Relaxed structures: P63/mmc Zn(0001) on P-3m1 BaMg2Sb2(0001)

13 cells of Zn(0001) on 4 of BaMg2Sb2(0001), with [2-750] along [11-20]; the film is strained by +0.8% and +0.8% in the plane and −2.1% along its normal. The learned potential PET-MAD placed the film on the substrate, for up to three pairs of terminations. DFT then relaxed up to 6 Å on each side of the interface, with the rest of the substrate held and the rest of the film rigid, and the same atoms of each slab alone.

The interface (Ba12Mg24Sb24Zn65), relaxed in r2SCAN+rVV10:
125
Lattice="9.5518 0 0 -4.7759 8.2721 0 0 0 48" pbc="T T F"
Mg 2.383 1.381 7.063
Mg 7.159 1.381 7.063
Mg -0.004 5.517 7.063
Mg 4.771 5.517 7.063
Sb -0.002 2.758 7.596
Sb 4.774 2.758 7.596
Sb -2.39 6.894 7.596
Sb 2.386 6.894 7.596
Ba 0.001 0.003 9.901
Ba 4.777 0.003 9.901
Ba -2.387 4.139 9.901
Ba 2.389 4.139 9.901
Sb 2.388 1.379 12.083
Sb 7.164 1.379 12.083
Sb 0 5.515 12.083
Sb 4.776 5.515 12.083
Mg 0 2.757 12.961
Mg 4.776 2.757 12.961
Mg -2.388 6.893 12.961
Mg 2.388 6.893 12.961
Mg 2.388 1.379 14.979
Mg 7.164 1.379 14.979
Mg 0 5.515 14.979
Mg 4.776 5.515 14.979
Sb 0 2.757 15.856
Sb 4.776 2.757 15.856
Sb -2.388 6.893 15.856
Sb 2.388 6.893 15.856
Ba 0 0 18.044
Ba 4.776 0 18.044
Ba -2.388 4.136 18.044
Ba 2.388 4.136 18.044
Sb 2.388 1.379 20.232
Sb 7.164 1.379 20.232
Sb 0 5.515 20.232
Sb 4.776 5.515 20.232
Mg 0 2.757 21.11
Mg 4.776 2.757 21.11
Mg -2.388 6.893 21.11
Mg 2.388 6.893 21.11
Mg 2.388 1.379 23.128
Mg 7.164 1.379 23.128
Mg 0 5.515 23.128
Mg 4.776 5.515 23.128
Sb 0 2.757 24.005
Sb 4.776 2.757 24.005
Sb -2.388 6.893 24.005
Sb 2.388 6.893 24.005
Ba 4.782 0.003 26.165
Ba 9.545 0.005 26.158
Ba 2.377 4.13 26.167
Ba -2.401 4.158 26.172
Sb 0.002 5.515 28.335
Sb 2.394 1.357 28.354
Sb 7.178 1.416 28.355
Sb 4.736 5.532 28.371
Mg 0.043 2.804 29.197
Mg -2.386 6.839 29.191
Mg 2.315 6.946 29.165
Mg 4.759 2.772 29.259
Zn 2.448 0.807 31.116
Zn 7.511 1.909 31.118
Zn 4.044 5.722 31.147
Zn 1.375 5.164 31.56
Zn -1.225 4.479 31.653
Zn -0.501 7.08 31.687
Zn 9.441 0.06 31.795
Zn 3.18 3.284 31.836
Zn 5 1.316 31.874
Zn 0.587 2.577 31.947
Zn 5.802 3.867 31.869
Zn -3.061 6.475 31.913
Zn 2.117 7.692 31.908
Zn -0.095 5.605 33.962
Zn 7.977 0.537 34.074
Zn 1.003 1.139 34.107
Zn 3.549 1.791 34.096
Zn 6.155 2.416 34.103
Zn -0.854 3.066 34.124
Zn 1.738 3.721 34.104
Zn 4.292 4.358 34.08
Zn -2.661 4.964 34.118
Zn 2.475 6.234 34.124
Zn 5.021 6.878 34.081
Zn -1.945 7.531 34.118
Zn 0.619 8.146 34.122
Zn 9.432 0.075 36.379
Zn 2.452 0.712 36.379
Zn 5.024 1.348 36.379
Zn 7.595 1.984 36.379
Zn 0.615 2.621 36.379
Zn 3.187 3.257 36.379
Zn 5.758 3.893 36.379
Zn -1.222 4.53 36.379
Zn 1.35 5.166 36.379
Zn 3.921 5.802 36.379
Zn -3.059 6.439 36.379
Zn -0.487 7.075 36.379
Zn 2.085 7.711 36.379
Zn 7.961 0.499 38.642
Zn 0.981 1.135 38.642
Zn 3.553 1.772 38.642
Zn 6.124 2.408 38.642
Zn -0.856 3.044 38.642
Zn 1.716 3.681 38.642
Zn 4.288 4.317 38.642
Zn -2.693 4.953 38.642
Zn -0.121 5.59 38.642
Zn 2.451 6.226 38.642
Zn 5.022 6.862 38.642
Zn -1.958 7.499 38.642
Zn 0.614 8.135 38.642
Zn 9.429 0.076 40.992
Zn 2.448 0.712 40.992
Zn 5.02 1.349 40.992
Zn 7.592 1.985 40.992
Zn 0.612 2.621 40.992
Zn 3.183 3.258 40.992
Zn 5.755 3.894 40.992
Zn -1.225 4.53 40.992
Zn 1.346 5.167 40.992
Zn 3.918 5.803 40.992
Zn -3.062 6.439 40.992
Zn -0.491 7.076 40.992
Zn 2.081 7.712 40.992

The strained slab of P63/mmc Zn(0001) alone (Zn65), relaxed in r2SCAN+rVV10:
65
Lattice="9.5518 0 0 -4.7759 8.2721 0 0 0 22.4" pbc="T T F"
Zn 9.431 0.082 6.59
Zn 2.451 0.718 6.59
Zn 5.023 1.355 6.59
Zn 7.594 1.991 6.59
Zn 0.614 2.627 6.59
Zn 3.186 3.264 6.59
Zn 5.757 3.9 6.59
Zn -1.223 4.536 6.59
Zn 1.349 5.173 6.59
Zn 3.92 5.809 6.59
Zn -3.06 6.445 6.59
Zn -0.488 7.082 6.59
Zn 2.084 7.718 6.59
Zn 7.964 0.505 8.94
Zn 0.984 1.141 8.94
Zn 3.555 1.778 8.94
Zn 6.127 2.414 8.94
Zn -0.853 3.05 8.94
Zn 1.718 3.687 8.94
Zn 4.29 4.323 8.94
Zn -2.69 4.959 8.94
Zn -0.119 5.596 8.94
Zn 2.453 6.232 8.94
Zn 5.025 6.868 8.94
Zn -1.955 7.505 8.94
Zn 0.616 8.141 8.94
Zn 9.434 0.081 11.197
Zn 2.454 0.718 11.197
Zn 5.026 1.354 11.197
Zn 7.598 1.99 11.197
Zn 0.617 2.626 11.197
Zn 3.189 3.263 11.197
Zn 5.761 3.899 11.197
Zn -1.219 4.535 11.197
Zn 1.352 5.172 11.197
Zn 3.924 5.808 11.197
Zn -3.056 6.444 11.197
Zn -0.485 7.081 11.197
Zn 2.087 7.717 11.197
Zn 7.964 0.505 13.46
Zn 0.983 1.141 13.46
Zn 3.555 1.778 13.46
Zn 6.127 2.414 13.46
Zn -0.853 3.05 13.46
Zn 1.718 3.686 13.46
Zn 4.29 4.323 13.46
Zn -2.69 4.959 13.46
Zn -0.119 5.595 13.46
Zn 2.453 6.232 13.46
Zn 5.025 6.868 13.46
Zn -1.956 7.504 13.46
Zn 0.616 8.141 13.46
Zn 9.431 0.082 15.81
Zn 2.451 0.718 15.81
Zn 5.022 1.354 15.81
Zn 7.594 1.991 15.81
Zn 0.614 2.627 15.81
Zn 3.185 3.263 15.81
Zn 5.757 3.9 15.81
Zn -1.223 4.536 15.81
Zn 1.349 5.172 15.81
Zn 3.92 5.809 15.81
Zn -3.06 6.445 15.81
Zn -0.488 7.081 15.81
Zn 2.083 7.718 15.81
